Relaxed surfaces of InTe (I4/mcm)

Miller indices refer to the conventional cell with roughly a = 8.6 Å, c = 7.2 Å. A slab's termination, or an adsorbate's site, needn't be the most stable one. Unless it was free, the lattice is the bulk crystal's, which may come from another functional.

A (001) slab (12 In and 12 Te atoms), relaxed in r2SCAN+rVV10 with the first 12 atoms held:
24
Lattice="8.4637 0 0 0 8.4637 0 0 0 25.0778" pbc="T T F"
Te 5.778 1.546 10.749
Te 1.546 2.686 10.749
Te 6.918 5.778 10.749
Te 2.686 6.918 10.749
In 0 0 12.539
In 4.232 0 12.539
In 0 4.232 12.539
In 4.232 4.232 12.539
Te 2.686 1.546 14.329
Te 6.918 2.686 14.329
Te 1.546 5.778 14.329
Te 5.778 6.918 14.329
Te 1.362 5.597 6.877
Te 5.594 7.099 6.877
In 4.093 4.586 8.17
In 8.325 8.11 8.17
In 0.424 4.618 9.161
In 4.655 8.078 9.161
In 8.04 4.618 15.917
In 3.808 8.078 15.917
In 4.37 4.586 16.908
In 0.139 8.11 16.908
Te 7.101 5.597 18.2
Te 2.87 7.099 18.2
